Relaxed point defects in Cd4Se3S (P-43m)

Each is one defect in a periodic cell, named by the atoms that it adds and removes. Nearby atoms may have rearranged, and its site needn't be the most stable one. Unless it was free, the lattice is the bulk crystal's, which may come from another functional.

Br in place of one Se atom (BrCd24S6Se17, charge -1), loosely relaxed in r2SCAN:
48
Lattice="-6.0695 -6.0695 6.0695 -6.0695 6.0695 6.0695 -6.0695 0 -12.139" pbc="T T T"
Cd -7.788 1.089 -7.298
Se -9.015 3.071 -6.102
Se -9.177 -3.004 -6.033
S -6.037 -0.135 -5.934
Cd -10.427 -4.974 -4.834
Cd -10.58 1.501 -4.606
Cd -13.608 4.554 -4.576
Cd -7.568 -1.562 -4.461
Cd -12.999 -1.034 -3.965
Se -8.976 0.107 -3.026
Se -3.029 0.056 -3.042
Se -12.135 3.001 -3.028
Br -12.038 -4.002 -2.924
Cd -11.152 -1.169 -1.981
Cd -4.586 -1.416 -1.482
Cd -13.678 1.484 -1.451
Cd -7.448 1.552 -1.453
Cd -10.664 4.568 -1.484
Cd -7.659 -4.546 -1.431
Se -9.322 -2.867 -0.249
S -6.045 0.016 0.044
Se -9.076 3.053 0.023
S -12.162 0.115 0.095
Cd -7.705 -1.501 1.338
Cd -10.579 -4.518 1.382
Cd -4.488 1.536 1.418
Cd -13.426 -1.56 1.507
Cd -10.626 1.517 1.539
Cd -7.533 4.644 1.485
Se -6.236 -3.02 2.978
Se -15.047 -0.154 3.04
Se -3.136 -0.128 3.021
Se -9.099 -0.019 3.047
Se -6.066 3.014 2.962
Se -11.947 -3.026 3.107
Se -12.125 3.004 3.13
Cd -7.562 1.518 4.545
Cd -4.563 4.529 4.49
Cd -4.748 -1.545 4.572
Cd -7.647 -4.502 4.682
Cd -10.481 -1.512 4.765
S -12.159 0.02 6.028
S -6.019 0.126 5.987
S -6.114 5.96 5.962
Se -9.125 3.051 6.051
Se -8.867 -2.876 6.348
Cd -10.756 1.551 7.525
Se -9.226 0.108 9.098

Br in place of one Se atom (BrCd48S12Se35, charge +1), relaxed in r2SCAN:
96
Lattice="6.0695 12.139 6.0695 6.0695 6.0695 -12.139 -6.0695 12.139 -6.0695" pbc="T T T"
Se 3.041 18.203 -15.148
Cd 1.479 16.695 -13.62
S 0.006 12.14 -12.138
Se 3.043 15.17 -12.133
S 0.023 18.196 -12.126
S 6.07 18.211 -12.135
Se 3.039 21.221 -12.126
Cd 4.453 10.797 -10.803
Cd 1.473 13.627 -10.662
Cd 4.591 16.733 -10.657
Cd -1.485 16.706 -10.644
Cd 1.48 19.688 -10.623
Cd 4.601 22.805 -10.645
Br 6.071 9.107 -9.105
Se -3.035 12.141 -9.105
Se 3.033 12.147 -9.078
Se 0.009 15.175 -9.096
Se 6.069 15.182 -9.105
Se 3.041 18.205 -9.1
Se 0.005 21.248 -9.092
Se 6.069 21.238 -9.104
Se 3.036 24.28 -9.104
Se 6.071 27.301 -9.105
Cd 1.452 10.651 -7.557
Cd -1.475 13.614 -7.564
Cd 7.551 16.729 -7.55
Cd 7.539 22.801 -7.563
Cd 4.59 13.653 -7.544
Cd 1.486 16.733 -7.545
Cd 4.588 19.69 -7.547
Cd 1.488 22.803 -7.543
Cd 4.586 25.758 -7.546
Cd 4.451 7.405 -7.405
Cd 7.685 10.803 -7.407
Se 3.036 3.037 -6.072
S 0.004 6.076 -6.069
Se -3.036 9.107 -6.069
Se 3.034 9.134 -6.059
S -0.004 12.143 -6.068
S 6.05 12.156 -6.053
Se -3.028 15.204 -6.081
Se 3.03 15.178 -6.064
Se 9.1 15.169 -6.075
S 0.004 18.215 -6.071
S 6.068 18.205 -6.071
S 12.12 18.197 -6.086
Se 3.039 21.246 -6.071
Se 9.1 21.215 -6.083
Cd -4.45 13.478 -4.735
Cd 1.47 7.549 -4.581
Cd -1.475 10.647 -4.596
Cd 4.593 10.665 -4.55
Cd 1.482 13.621 -4.588
Cd 7.555 13.64 -4.563
Cd -1.449 16.73 -4.586
Cd 4.583 16.732 -4.585
Cd 10.665 16.697 -4.592
Cd 1.491 19.692 -4.593
Cd 7.521 19.69 -4.587
Cd 4.585 22.8 -4.596
Se 9.101 18.198 -3.06
Se -3.035 6.068 -3.035
Se 3.044 6.079 -3.041
Se 0.008 9.116 -3.034
Se 3.03 12.148 -3.03
Se 0.012 15.179 -3.033
Se 6.061 15.181 -3.03
Se 3.034 18.212 -3.034
Se -0.004 21.24 -3.046
Se 6.056 21.242 -3.036
Cd 1.477 4.588 -1.521
Cd -1.487 7.564 -1.503
Cd 4.593 7.554 -1.477
Cd 1.485 10.666 -1.475
Cd -1.451 13.628 -1.481
Cd 4.585 13.622 -1.473
Cd 1.489 16.734 -1.477
Cd 7.538 16.718 -1.473
Cd -1.469 19.699 -1.481
Cd 4.583 19.684 -1.479
Cd 1.487 22.778 -1.503
S 0.021 6.08 -0.018
Se 3.038 9.108 -0.006
S 6.069 12.141 -0.002
Se 3.033 15.177 0.002
S -0.004 18.21 -0.002
Cd 1.478 7.582 1.473
Cd 4.59 10.66 1.474
Cd 1.484 13.624 1.48
Cd 7.553 13.613 1.474
Cd 4.583 16.731 1.475
Cd 1.485 19.686 1.475
Se 3.037 6.08 3.007
Se 3.029 12.131 3.028
Se 6.069 15.173 3.018
Cd 4.59 13.614 4.549
